Relaxed structures: F-43m GaP(110) on R-3 Y6WO12(01-12)

3 cells of GaP(110) on 1 of Y6WO12(01-12), with [1-1-2] along [01-1-1]; the film is strained by +3.4% and −3.6% in the plane and +0.4% along its normal. The learned potential PET-MAD placed the film on the substrate, for up to three pairs of terminations. DFT then relaxed up to 6 Å on each side of the interface, with the rest of the substrate held and the rest of the film rigid, and the same atoms of each slab alone.

The strained slab of F-43m GaP(110) alone (30 Ga and 30 P atoms), relaxed in r2SCAN+rVV10:
60
Lattice="6.4185 0 0 0 9.7368 0 0 0 32" pbc="T T F"
P 5.899 2.956 7.108
P 1.62 6.203 7.109
P 3.759 9.448 7.109
Ga 5.755 0.702 7.714
Ga 1.475 3.948 7.714
Ga 3.615 7.194 7.715
Ga 2.862 0.474 9.17
Ga 5.002 3.72 9.17
Ga 0.723 6.966 9.17
P 2.831 2.871 9.258
P 4.971 6.116 9.258
P 0.692 9.362 9.258
Ga 6.06 0.495 11.195
P 6.026 2.893 11.157
Ga 1.781 3.74 11.195
P 1.747 6.138 11.158
Ga 3.92 6.986 11.195
P 3.887 9.383 11.158
Ga 2.858 0.485 13.105
P 2.834 2.88 13.105
Ga 4.997 3.73 13.105
P 4.973 6.126 13.105
Ga 0.718 6.976 13.105
P 0.694 9.371 13.105
Ga 6.067 0.485 15.035
P 6.043 2.88 15.035
Ga 1.788 3.73 15.035
P 1.764 6.126 15.035
Ga 3.928 6.976 15.035
P 3.904 9.371 15.035
Ga 2.858 0.485 16.965
P 2.834 2.88 16.965
Ga 4.997 3.73 16.965
P 4.973 6.126 16.965
Ga 0.718 6.976 16.965
P 0.694 9.371 16.965
Ga 6.067 0.485 18.894
P 6.043 2.88 18.894
Ga 1.788 3.73 18.894
P 1.764 6.126 18.894
Ga 3.928 6.976 18.894
P 3.904 9.371 18.894
Ga 2.85 0.497 20.798
P 2.819 2.893 20.835
Ga 4.989 3.742 20.798
P 4.958 6.138 20.835
Ga 0.711 6.988 20.798
P 0.679 9.384 20.835
P 6.036 2.874 22.733
P 1.757 6.12 22.733
P 3.897 9.365 22.733
Ga 6.063 0.475 22.819
Ga 1.784 3.72 22.819
Ga 3.923 6.966 22.819
Ga 2.546 0.709 24.285
Ga 4.686 3.954 24.285
Ga 0.407 7.2 24.285
P 2.688 2.962 24.884
P 4.828 6.208 24.884
P 0.549 9.453 24.884

The interface (30 Ga, 60 O, 30 P, 5 W and 30 Y atoms), relaxed in r2SCAN+rVV10:
155
Lattice="6.4185 0 0 0 9.7368 0 0 0 53.76" pbc="T T F"
O 6.116 1.258 6.888
Y 6.283 9.087 7.707
O 2.111 8.631 7.915
O 2.733 1.651 8.422
Y 0.535 2.374 8.398
O 6.152 7.045 8.37
Y 1.646 6.368 9.111
O 4.524 9.268 9.174
O 1.423 4.129 9.35
O 3.716 5.506 9.321
W 2.695 9.717 9.317
O 0.73 0.428 9.545
Y 3.487 3.418 9.771
O 5.558 2.807 10.091
Y 4.873 7.079 10.2
O 2.448 8.135 10.452
O 3.169 1.045 10.902
O 0.381 6.11 10.91
Y 5.491 0.79 11.2
Y 0.536 4.03 11.5
O 5.745 8.457 11.799
O 2.902 3.747 11.906
O 3.763 6.407 12.323
O 0.501 2.033 12.433
Y 1.268 7.479 12.4
Y 2.526 1.447 13.093
O 5.376 4.354 13.231
O 4.63 0.777 13.305
W 3.518 4.868 13.4
O 2.406 8.96 13.495
O 1.66 5.382 13.57
Y 4.51 8.29 13.707
O 0.095 7.718 14.344
Y 5.769 2.277 14.401
O 3.3 3.273 14.474
O 4.08 5.95 14.903
O 1.274 1.242 14.993
Y 0.039 5.698 15.259
Y 1.545 8.907 15.61
O 0.31 3.626 15.877
O 3.923 8.655 15.967
O 4.702 1.595 16.396
Y 2.234 2.592 16.469
O 1.489 6.888 16.526
Y 3.493 6.315 17.163
O 6.343 9.223 17.3
O 5.596 5.646 17.375
W 4.485 0 17.47
O 2.627 0.514 17.639
O 3.373 4.091 17.565
Y 5.477 3.422 17.777
O 1.062 2.849 18.413
Y 0.318 7.145 18.471
O 4.267 8.141 18.543
O 5.047 1.081 18.973
O 2.241 6.111 19.063
Y 1.006 0.83 19.329
Y 2.512 4.038 19.68
O 1.277 8.495 19.946
O 4.889 3.787 20.036
O 5.669 6.464 20.466
Y 3.2 7.46 20.538
O 2.456 2.019 20.596
Y 4.46 1.447 21.232
O 0.145 0.777 21.444
O 0.891 4.354 21.37
W 5.452 4.868 21.539
O 4.34 8.96 21.634
O 3.594 5.382 21.709
Y 0.025 8.29 21.846
O 2.047 7.707 22.502
Y 1.294 2.253 22.577
O 5.233 3.317 22.627
O 6.024 6.006 23.029
O 3.224 1.253 23.148
Y 1.97 5.678 23.377
Y 3.485 8.921 23.751
O 2.22 3.633 24.034
O 5.828 8.807 23.978
O 0.192 1.639 24.642
Y 4.136 2.602 24.74
O 3.373 6.893 24.823
Y 5.401 6.204 25.186
O 1.079 5.6 25.445
O 1.846 9.256 25.407
W 6.347 9.703 25.594
O 5.263 4.159 25.715
O 4.522 0.422 25.797
Y 0.981 3.46 25.939
O 2.806 2.522 26.443
O 6.22 7.992 26.361
Y 1.946 7.232 26.518
Y 2.838 0.613 27.306
O 0.497 0.828 27.287
O 3.022 8.27 28.039
P 2.208 5.024 29.01
P 0.026 7.961 29.248
Ga 6.395 0.552 29.267
P 4.395 1.724 29.323
Ga 4.177 4.018 29.617
Ga 2.278 7.422 29.564
P 1.212 1.677 31.061
Ga 1.262 4.099 31.061
P 5.517 4.975 31.243
Ga 3.396 0.876 31.279
Ga 5.572 7.37 31.274
P 3.422 8.233 31.374
Ga 0.214 0.882 33.106
P 2.279 4.922 33.091
P 4.454 1.722 33.183
Ga 4.463 4.098 33.179
Ga 2.321 7.324 33.205
P 0.182 8.217 33.194
Ga 3.404 0.86 35.09
P 1.24 1.71 35.09
Ga 1.264 4.106 35.09
P 5.519 4.956 35.09
Ga 5.543 7.351 35.09
P 3.38 8.201 35.09
Ga 0.195 0.86 37.019
P 4.45 1.71 37.019
Ga 4.474 4.106 37.019
P 2.31 4.956 37.019
Ga 2.334 7.351 37.019
P 0.171 8.201 37.019
Ga 3.404 0.86 38.949
P 1.24 1.71 38.949
Ga 1.264 4.106 38.949
P 5.519 4.956 38.949
Ga 5.543 7.351 38.949
P 3.38 8.201 38.949
Ga 0.195 0.86 40.878
P 4.45 1.71 40.879
Ga 4.474 4.106 40.878
P 2.31 4.956 40.879
Ga 2.334 7.351 40.878
P 0.171 8.201 40.879
Ga 3.396 0.848 42.782
P 1.225 1.698 42.82
Ga 1.256 4.094 42.782
P 5.504 4.943 42.82
Ga 5.535 7.339 42.782
P 3.365 8.189 42.82
P 4.442 1.716 44.717
P 2.303 4.962 44.717
P 0.164 8.207 44.717
Ga 0.19 0.87 44.803
Ga 4.469 4.116 44.803
Ga 2.33 7.362 44.803
Ga 3.092 0.636 46.269
Ga 0.953 3.882 46.269
Ga 5.231 7.127 46.269
P 1.095 1.628 46.868
P 5.373 4.874 46.868
P 3.234 8.12 46.868
